Relaxed surfaces of BaCu3PaSe5 (C2/m)

Miller indices refer to the conventional cell with roughly a = 13.8 Å, b = 4.1 Å, c = 18.4 Å, beta = 106.9°. A slab's termination, or an adsorbate's site, needn't be the most stable one. Unless it was free, the lattice is the bulk crystal's, which may come from another functional.

A (10-1) slab (4 Ba, 12 Cu, 4 Pa and 20 Se atoms), relaxed in r2SCAN with the first 18 atoms held:
40
Lattice="4.0824 0 0 0 19.6203 0 0 0 27.1045" pbc="T T F"
Se 2.041 1.732 11.369
Ba 0 4.715 11.38
Se 2.041 7.293 11.677
Cu 2.041 17.362 11.857
Se 2.041 14.925 12.007
Se 0 10.682 12.113
Cu 0 8.361 12.659
Se 0 18.417 12.909
Cu 0 15.872 12.968
Cu 2.041 7.047 14.137
Se 2.041 4.502 14.195
Cu 2.041 14.559 14.445
Se 2.041 12.237 14.992
Se 0 7.994 15.098
Cu 0 5.557 15.247
Se 0 15.626 15.428
Se 0 1.566 15.735
Ba 2.041 18.205 15.724
Se 0 1.167 7.927
Cu 0 3.542 8.336
Cu 0 11.303 8.583
Se 2.041 4.673 8.746
Se 0 8.951 8.735
Se 2.041 12.402 8.928
Cu 2.041 2.171 8.978
Se 2.041 17.792 9.472
Ba 0 14.945 9.662
Pa 0 0.018 10.381
Pa 2.041 9.818 10.426
Pa 2.041 3.281 16.723
Pa 0 13.101 16.678
Ba 2.041 7.974 17.443
Se 0 5.127 17.632
Cu 0 1.128 18.127
Se 0 10.517 18.176
Se 2.041 13.968 18.369
Se 0 18.246 18.359
Cu 2.041 11.617 18.522
Cu 2.041 19.377 18.769
Se 2.041 2.132 19.178

A (101) slab (6 Ba, 18 Cu, 6 Pa and 30 Se atoms), relaxed in r2SCAN:
60
Lattice="4.0824 0 0 0 25.7603 0 0 0 29.5546" pbc="T T F"
Se 0 21.074 7.789
Se 0 10.467 8.193
Cu 0 8.157 8.604
Se 2.041 24.421 8.617
Cu 0 18.942 8.859
Cu 2.041 20.463 9.019
Se 2.041 17.796 9.137
Se 2.041 7.196 9.229
Pa 0 22.949 9.843
Pa 2.041 10.047 10.046
Ba 0 4.837 10.338
Se 2.041 2.352 10.404
Ba 0 15.714 10.367
Se 2.041 12.773 10.544
Cu 2.041 25.568 10.714
Se 2.041 21.612 11.177
Cu 0 1.498 11.473
Cu 0 11.993 11.867
Se 0 9.571 11.979
Se 0 24.877 11.978
Cu 2.041 3.032 12.77
Se 2.041 15.781 12.841
Se 2.041 5.482 12.886
Cu 2.041 13.275 12.991
Se 0 19.092 13.398
Se 0 2.242 13.999
Cu 0 15.184 14.145
Se 0 12.723 14.224
Ba 2.041 25.233 14.543
Pa 0 4.893 14.777
Pa 2.041 17.773 14.777
Ba 2.041 10.314 15.011
Se 0 22.824 15.33
Cu 0 20.363 15.409
Se 0 7.545 15.556
Se 0 16.455 16.157
Cu 2.041 22.272 16.563
Se 2.041 4.305 16.669
Se 2.041 19.766 16.713
Cu 2.041 6.755 16.785
Se 0 0.216 17.576
Se 0 10.67 17.577
Cu 0 23.554 17.687
Cu 0 8.288 18.082
Se 2.041 13.935 18.377
Cu 2.041 9.979 18.84
Se 2.041 22.774 19.011
Ba 0 4.949 19.216
Se 2.041 7.435 19.151
Ba 0 19.833 19.187
Pa 2.041 25.5 19.509
Pa 0 12.598 19.712
Se 2.041 2.591 20.326
Se 2.041 17.751 20.417
Cu 2.041 15.084 20.535
Cu 0 16.605 20.696
Se 2.041 11.126 20.937
Cu 0 1.629 20.951
Se 0 25.08 21.362
Se 0 14.472 21.765

A (100) slab (8 Ba, 24 Cu, 8 Pa and 40 Se atoms), relaxed in r2SCAN with the first 26 atoms held:
80
Lattice="8.1648 0 0 0 18.0323 0 0 0 29.3716" pbc="T T F"
Se 0 6.553 12.557
Se 4.082 6.553 12.557
Se 0 16.705 12.615
Se 4.082 16.705 12.615
Se 0 2.547 12.853
Se 4.082 2.547 12.853
Ba 0 11.419 13.582
Ba 4.082 11.419 13.582
Ba 2.041 0.819 14.686
Ba 6.124 0.819 14.686
Se 2.041 9.69 15.415
Se 6.124 9.69 15.415
Se 2.041 5.685 15.712
Se 6.124 5.685 15.712
Se 2.041 13.565 15.653
Se 6.124 13.565 15.653
Se 0 16.75 16.572
Se 4.082 16.75 16.572
Se 0 2.476 16.684
Se 4.082 2.476 16.684
Cu 0 9.71 16.764
Cu 4.082 9.71 16.764
Cu 2.041 7.739 16.923
Cu 6.124 7.739 16.923
Cu 2.041 11.554 16.993
Cu 6.124 11.554 16.993
Ba 0 2.583 8.419
Se 0 11.626 8.657
Se 4.082 11.626 8.658
Se 0 7.669 8.929
Se 4.082 7.67 8.935
Se 0 15.448 8.984
Se 4.082 15.448 8.987
Se 2.057 0.615 9.815
Se 6.108 0.615 9.815
Se 2.068 4.418 9.874
Se 6.097 4.418 9.874
Cu 2.041 11.603 9.944
Cu 6.124 11.603 9.944
Cu 0 9.751 10.146
Cu 4.082 9.751 10.147
Cu 0 13.404 10.269
Cu 4.082 13.404 10.271
Pa 2.041 7.076 10.733
Pa 6.123 7.076 10.733
Pa 2.042 16.047 10.751
Pa 6.123 16.047 10.751
Cu 0 0.664 11.276
Cu 4.082 0.683 11.279
Cu 0 4.515 11.303
Cu 4.082 4.493 11.338
Cu 2.044 2.532 11.485
Cu 6.121 2.532 11.485
Se 2.04 9.72 11.639
Se 6.125 9.72 11.639
Se 2.04 13.457 11.763
Se 6.124 13.457 11.763
Pa 0 5.081 17.515
Pa 4.082 5.075 17.515
Pa 0 14.207 17.495
Pa 4.082 14.222 17.54
Cu 2.03 16.81 18.084
Cu 6.135 16.81 18.084
Cu 2.049 2.54 18.167
Cu 6.116 2.54 18.167
Cu 4.082 0.513 18.303
Cu 0 0.744 18.381
Se 0 7.773 18.414
Se 4.082 7.773 18.414
Se 0 11.581 18.534
Se 4.082 11.586 18.54
Se 2.041 4.604 19.371
Se 6.124 4.604 19.371
Se 2.014 14.771 19.417
Se 6.151 14.771 19.417
Se 2.078 0.636 19.681
Se 6.087 0.636 19.681
Ba 2.04 9.604 19.833
Ba 6.124 9.604 19.833
Ba 0 16.829 20.949

A (20-1) slab (4 Ba, 12 Cu, 4 Pa and 20 Se atoms), relaxed in r2SCAN with the first 18 atoms held:
40
Lattice="4.0824 0 0 2.0412 17.4724 0 0 0 30.751" pbc="T T F"
Cu 2.041 5.261 12.252
Cu 4.082 3.473 12.757
Se 2.041 13.38 13.074
Pa 2.041 0.856 13.281
Se 4.082 5.803 13.487
Cu 2.041 15.711 13.804
Cu 4.082 13.922 14.31
Se 4.082 2.14 14.773
Se 2.041 9.804 14.903
Cu 2.041 12.168 15.221
Se 4.082 16.32 15.164
Ba 2.041 4.922 15.848
Se 4.082 12.814 16.52
Pa 4.082 10.019 16.783
Se 4.082 7.225 17.045
Ba 2.041 15.117 17.717
Cu 2.041 7.871 18.344
Se 4.082 3.719 18.401
Se 4.082 9.09 7.934
Cu 4.082 11.355 8.536
Se 2.041 12.318 9.157
Pa 2.041 9.329 9.829
Se 2.041 6.621 10.192
Ba 4.082 14.185 10.835
Cu 4.082 7.253 11.407
Se 2.041 2.871 11.483
Se 4.082 9.692 11.687
Se 2.041 16.99 11.756
Se 2.041 0.376 18.715
Se 2.041 10.229 18.683
Cu 4.082 6.097 19.184
Cu 2.041 4.317 19.726
Se 4.082 14.151 20.202
Pa 4.082 1.563 20.253
Se 2.041 6.718 20.523
Cu 4.082 16.57 20.808
Cu 2.041 15.055 20.974
Se 2.041 2.954 21.794
Se 2.041 17.139 22.176
Ba 4.082 5.305 22.34

A (100) slab (8 Ba, 24 Cu, 8 Pa and 40 Se atoms), relaxed in r2SCAN:
80
Lattice="8.1648 0 0 0 18.0323 0 0 0 30.4751" pbc="T T F"
Ba 0.001 11.489 8.515
Ba 6.128 0.54 9.599
Se 2.091 9.637 9.69
Se 6.075 9.636 9.689
Se 2.052 5.66 9.947
Se 6.119 5.658 9.942
Se 2.006 13.558 10.082
Se 6.148 13.56 10.074
Cu 0 9.091 10.748
Se 0.042 2.44 10.87
Se 4.05 2.44 10.875
Se 0.013 16.649 11.044
Se 4.048 16.656 11.013
Cu 4.083 9.599 11.091
Cu 2.087 7.678 11.217
Cu 6.081 7.677 11.215
Cu 2.053 11.473 11.314
Cu 6.105 11.473 11.31
Pa 0.004 5.086 11.764
Pa 4.085 5.086 11.774
Pa 4.076 14.088 11.931
Pa 8.159 14.089 12.008
Cu 6.13 2.54 12.322
Cu 2.044 2.512 12.357
Cu 2.039 16.713 12.508
Cu 6.105 16.671 12.491
Cu 0.018 0.671 12.589
Cu 4.067 0.659 12.582
Se 0.001 7.715 12.714
Se 4.085 7.729 12.701
Se 4.08 11.474 12.78
Se 8.159 11.458 12.754
Se 2.039 4.556 13.584
Se 6.133 4.555 13.586
Se 2.064 14.695 13.844
Se 6.122 0.618 13.913
Se 6.088 14.683 13.853
Se 2.044 0.63 13.95
Ba 6.128 9.442 14.676
Ba 2.037 9.452 14.681
Ba 4.087 16.955 15.794
Ba 8.161 16.965 15.799
Se 4.079 7.744 16.525
Se 0.001 7.757 16.562
Se 0.036 11.725 16.622
Se 4.059 11.712 16.631
Se 4.084 3.819 16.891
Se 8.156 3.82 16.89
Se 2.043 14.934 17.695
Se 6.129 14.949 17.721
Se 2.038 0.646 17.774
Se 6.123 0.66 17.761
Cu 2.057 7.716 17.893
Cu 6.105 7.703 17.886
Cu 0.018 9.737 17.984
Cu 4.085 9.694 17.967
Cu 4.079 5.862 18.118
Cu 8.158 5.835 18.153
Pa 2.047 12.319 18.544
Pa 6.13 12.318 18.467
Pa 2.039 3.289 18.701
Pa 6.119 3.288 18.711
Cu 0.019 14.934 19.165
Cu 4.071 14.934 19.161
Cu 0.043 0.698 19.26
Cu 4.036 0.697 19.258
Se 6.11 9.758 19.431
Cu 2.041 16.808 19.384
Se 2.075 9.751 19.462
Se 2.073 5.934 19.6
Se 6.081 5.935 19.605
Cu 6.123 17.316 19.727
Se 4.118 12.849 20.393
Se 8.14 12.847 20.402
Se 0.004 2.717 20.533
Se 4.072 2.715 20.528
Se 0.049 16.771 20.786
Se 4.033 16.77 20.785
Ba 8.161 7.835 20.876
Ba 6.122 14.918 21.96
